Relaxed surfaces of MgSbPd6 (Fm-3m)

Miller indices refer to the conventional cell with roughly a = 7.9 Å. A slab's termination, or an adsorbate's site, needn't be the most stable one. Unless it was free, the lattice is the bulk crystal's, which may come from another functional.

A (111) slab (2 Mg, 12 Pd and 2 Sb atoms), relaxed in RPBE with the first 8 atoms held:
16
Lattice="5.7174 0 0 -2.8587 4.9514 0 0 0 21.3224" pbc="T T F"
Mg 0 0 9.494
Pd 2.859 0 9.494
Pd -1.429 2.476 9.494
Pd 1.429 2.476 9.494
Pd 0 1.65 11.828
Sb 2.859 1.65 11.828
Pd -1.429 4.126 11.828
Pd 1.429 4.126 11.828
Pd 1.428 0.825 7.179
Pd 4.289 0.825 7.179
Pd 2.859 3.302 7.179
Sb 0 3.301 7.286
Pd 1.436 0.829 14.119
Pd 4.282 0.829 14.119
Pd 2.859 3.294 14.119
Mg 0 3.301 14.169

A (111) slab (2 Mg, 12 Pd and 2 Sb atoms), relaxed in RPBE with the first 8 atoms held:
16
Lattice="5.7174 0 0 -2.8587 4.9514 0 0 0 21.3224" pbc="T T F"
Pd 1.428 0.825 5.929
Pd 4.289 0.825 5.929
Pd 2.859 3.302 5.929
Sb 0 3.301 6.036
Mg 0 0 8.244
Pd 2.859 0 8.244
Pd -1.429 2.476 8.244
Pd 1.429 2.476 8.244
Pd 0 1.663 10.554
Pd -1.419 4.12 10.554
Pd 1.419 4.12 10.554
Sb 2.859 1.65 10.685
Pd 1.426 0.823 12.881
Pd 4.291 0.823 12.881
Mg 0 3.301 12.903
Pd 2.859 3.304 12.881

A (111) slab with C added as an adsorbate (1 C, 6 Mg, 36 Pd and 6 Sb atoms), relaxed in RPBE with the first 24 atoms held:
49
Lattice="0 9.9028 0 -8.5761 4.9514 0 0 0 21.3224" pbc="T T F"
Pd -1.428 0.825 5.929
Pd -2.859 3.302 5.929
Pd -7.148 5.776 5.929
Pd -4.287 5.776 5.929
Pd -1.431 5.776 5.929
Pd -5.717 8.254 5.929
Pd 0 8.254 5.929
Pd -7.146 10.727 5.929
Pd -4.289 10.727 5.929
Sb -5.717 3.301 6.036
Sb 0 3.301 6.036
Sb -2.859 8.252 6.036
Mg 0 0 8.244
Pd -4.288 2.476 8.244
Pd -1.429 2.476 8.244
Pd -5.717 4.951 8.244
Mg -2.859 4.951 8.244
Pd 0 4.951 8.244
Pd -7.147 7.427 8.244
Pd -4.288 7.427 8.244
Pd -1.429 7.427 8.244
Mg -5.717 9.903 8.244
Pd -2.859 9.903 8.244
Pd -7.147 12.379 8.244
Sb -5.718 6.602 10.452
Pd -7.124 4.134 10.598
Pd -4.314 4.14 10.599
Pd -1.435 4.125 10.564
Pd -8.551 6.618 10.598
Pd -2.876 6.618 10.598
Pd -4.287 9.048 10.598
Pd -7.152 9.055 10.598
Pd -1.427 9.083 10.564
Pd -5.715 11.549 10.564
Sb -2.859 1.651 10.693
Sb 0 6.602 10.693
Pd -1.436 0.837 12.912
Pd -2.867 3.291 12.912
Mg -0.068 3.339 12.912
Pd -1.424 5.786 12.912
Mg -2.792 8.291 12.913
Pd -7.159 10.729 12.912
Pd -4.277 10.727 12.912
Mg -5.718 13.127 12.913
Pd -8.572 13.193 12.912
Pd -7.201 5.745 13.007
Pd -4.235 5.747 13.01
Pd -5.719 8.315 13.007
C -5.72 6.603 13.803

A (111) slab with C added as an adsorbate (1 C, 6 Mg, 36 Pd and 6 Sb atoms), relaxed in RPBE with the first 24 atoms held:
49
Lattice="0 9.9028 0 -8.5761 4.9514 0 0 0 21.3224" pbc="T T F"
Pd -1.428 0.825 5.929
Pd -2.859 3.302 5.929
Pd -7.148 5.776 5.929
Pd -4.287 5.776 5.929
Pd -1.431 5.776 5.929
Pd -5.717 8.254 5.929
Pd 0 8.254 5.929
Pd -7.146 10.727 5.929
Pd -4.289 10.727 5.929
Sb -5.717 3.301 6.036
Sb 0 3.301 6.036
Sb -2.859 8.252 6.036
Mg 0 0 8.244
Pd -4.288 2.476 8.244
Pd -1.429 2.476 8.244
Pd -5.717 4.951 8.244
Mg -2.859 4.951 8.244
Pd 0 4.951 8.244
Pd -7.147 7.427 8.244
Pd -4.288 7.427 8.244
Pd -1.429 7.427 8.244
Mg -5.717 9.903 8.244
Pd -2.859 9.903 8.244
Pd -7.147 12.379 8.244
Pd -8.563 6.613 10.546
Pd -7.15 9.061 10.546
Pd -4.272 9.083 10.546
Pd -1.446 9.083 10.546
Pd -5.73 11.565 10.546
Pd -7.143 14.012 10.546
Pd -4.294 4.123 10.606
Pd -1.424 4.123 10.606
Sb -5.717 6.602 10.65
Pd -2.859 6.608 10.606
Sb -2.859 1.652 10.65
Sb -0.001 6.602 10.65
Pd -1.425 0.863 12.853
Pd -7.117 5.754 12.854
Mg -8.521 8.22 12.909
Pd -5.683 8.238 12.854
Pd -0.035 8.237 12.853
Mg -2.859 8.317 12.909
Pd -7.177 10.705 12.853
Pd -4.292 10.766 12.853
Mg -5.773 13.172 12.909
Pd -2.86 3.275 13.142
Pd -4.31 5.789 13.142
Pd -1.408 5.79 13.142
C -2.859 4.951 14.023

A (111) slab with CH3 added as an adsorbate (1 C, 3 H, 6 Mg, 36 Pd and 6 Sb atoms), relaxed in RPBE with the first 24 atoms held:
52
Lattice="0 9.9028 0 -8.5761 4.9514 0 0 0 21.3224" pbc="T T F"
Pd -1.428 0.825 5.929
Pd -2.859 3.302 5.929
Pd -7.148 5.776 5.929
Pd -4.287 5.776 5.929
Pd -1.431 5.776 5.929
Pd -5.717 8.254 5.929
Pd 0 8.254 5.929
Pd -7.146 10.727 5.929
Pd -4.289 10.727 5.929
Sb -5.717 3.301 6.036
Sb 0 3.301 6.036
Sb -2.859 8.252 6.036
Mg 0 0 8.244
Pd -4.288 2.476 8.244
Pd -1.429 2.476 8.244
Pd -5.717 4.951 8.244
Mg -2.859 4.951 8.244
Pd 0 4.951 8.244
Pd -7.147 7.427 8.244
Pd -4.288 7.427 8.244
Pd -1.429 7.427 8.244
Mg -5.717 9.903 8.244
Pd -2.859 9.903 8.244
Pd -7.147 12.379 8.244
Pd -8.56 6.607 10.549
Pd -2.858 6.593 10.549
Pd -5.732 11.558 10.549
Pd -7.123 4.122 10.556
Pd -4.272 4.077 10.581
Pd -1.446 4.076 10.58
Pd -7.171 9.075 10.556
Pd -4.282 9.062 10.551
Pd -1.437 9.064 10.552
Sb -5.717 6.591 10.699
Sb -0.001 6.591 10.699
Sb -2.859 11.536 10.653
Pd -1.436 0.831 12.856
Pd -7.153 5.772 12.899
Pd -4.291 5.77 12.884
Pd -1.426 5.769 12.883
Mg -8.565 8.25 12.893
Mg -2.859 8.249 12.893
Pd -5.717 8.254 12.883
Pd -0.001 8.254 12.883
Pd -7.14 10.724 12.898
Pd -4.281 10.734 12.855
Mg -5.728 13.201 12.894
Pd -2.859 3.323 13.081
C -2.854 3.003 15.146
H -3.753 2.47 15.475
H -1.964 2.45 15.47
H -2.841 4.025 15.552

A (111) slab with CH3 added as an adsorbate (1 C, 3 H, 6 Mg, 36 Pd and 6 Sb atoms), relaxed in RPBE with the first 24 atoms held:
52
Lattice="0 9.9028 0 -8.5761 4.9514 0 0 0 21.3224" pbc="T T F"
Pd -1.428 0.825 5.929
Pd -2.859 3.302 5.929
Pd -7.148 5.776 5.929
Pd -4.287 5.776 5.929
Pd -1.431 5.776 5.929
Pd -5.717 8.254 5.929
Pd 0 8.254 5.929
Pd -7.146 10.727 5.929
Pd -4.289 10.727 5.929
Sb -5.717 3.301 6.036
Sb 0 3.301 6.036
Sb -2.859 8.252 6.036
Mg 0 0 8.244
Pd -4.288 2.476 8.244
Pd -1.429 2.476 8.244
Pd -5.717 4.951 8.244
Mg -2.859 4.951 8.244
Pd 0 4.951 8.244
Pd -7.147 7.427 8.244
Pd -4.288 7.427 8.244
Pd -1.429 7.427 8.244
Mg -5.717 9.903 8.244
Pd -2.859 9.903 8.244
Pd -7.147 12.379 8.244
Pd -0.033 1.652 10.543
Pd -1.434 4.118 10.545
Pd -2.875 6.603 10.549
Pd -4.295 9.063 10.549
Pd -5.727 11.553 10.545
Pd -7.162 13.999 10.543
Pd -4.33 4.153 10.591
Pd -7.145 9.028 10.591
Pd -1.458 9.061 10.56
Sb -5.73 6.595 10.688
Sb -0.017 6.592 10.693
Sb -2.876 11.544 10.693
Pd -7.186 5.754 12.843
Pd -2.878 3.296 12.873
Mg -0.022 3.285 12.892
Pd -1.433 5.752 12.875
Mg -2.894 8.232 12.897
Pd -0.028 8.24 12.895
Pd -7.161 10.713 12.873
Pd -4.311 10.738 12.875
Pd -1.455 10.71 12.895
Mg -5.742 13.192 12.892
Pd -4.303 5.789 12.963
Pd -5.714 8.233 12.963
C -4.607 7.243 14.751
H -3.71 7.761 15.129
H -4.603 6.23 15.197
H -5.482 7.753 15.197

A (111) slab with CH3 added as an adsorbate (1 C, 3 H, 6 Mg, 36 Pd and 6 Sb atoms), relaxed in RPBE with the first 24 atoms held:
52
Lattice="0 9.9028 0 -8.5761 4.9514 0 0 0 21.3224" pbc="T T F"
Pd -1.428 0.825 5.929
Pd -2.859 3.302 5.929
Pd -7.148 5.776 5.929
Pd -4.287 5.776 5.929
Pd -1.431 5.776 5.929
Pd -5.717 8.254 5.929
Pd 0 8.254 5.929
Pd -7.146 10.727 5.929
Pd -4.289 10.727 5.929
Sb -5.717 3.301 6.036
Sb 0 3.301 6.036
Sb -2.859 8.252 6.036
Mg 0 0 8.244
Pd -4.288 2.476 8.244
Pd -1.429 2.476 8.244
Pd -5.717 4.951 8.244
Mg -2.859 4.951 8.244
Pd 0 4.951 8.244
Pd -7.147 7.427 8.244
Pd -4.288 7.427 8.244
Pd -1.429 7.427 8.244
Mg -5.717 9.903 8.244
Pd -2.859 9.903 8.244
Pd -7.147 12.379 8.244
Pd -7.133 4.121 10.548
Pd -2.861 6.616 10.548
Pd -7.158 9.068 10.548
Pd -0.014 1.654 10.56
Pd -4.284 4.113 10.56
Pd -1.431 4.117 10.559
Pd -4.278 9.088 10.56
Pd -1.436 9.083 10.559
Pd -5.709 11.557 10.559
Sb -2.859 1.65 10.693
Sb -5.717 6.602 10.699
Sb 0 6.602 10.698
Mg -5.726 3.306 12.868
Pd -2.858 3.278 12.946
Pd -7.152 5.773 12.882
Pd -4.282 5.774 12.882
Pd -1.436 5.775 12.881
Mg -2.859 8.242 12.868
Mg -8.567 8.257 12.868
Pd -5.718 8.259 12.882
Pd -7.142 10.723 12.881
Pd -4.268 10.741 12.946
Pd -1.45 10.739 12.946
Pd -8.574 13.21 12.881
C -2.859 1.65 14.743
H -2.856 2.676 15.16
H -3.748 11.042 15.16
H -1.971 11.039 15.16
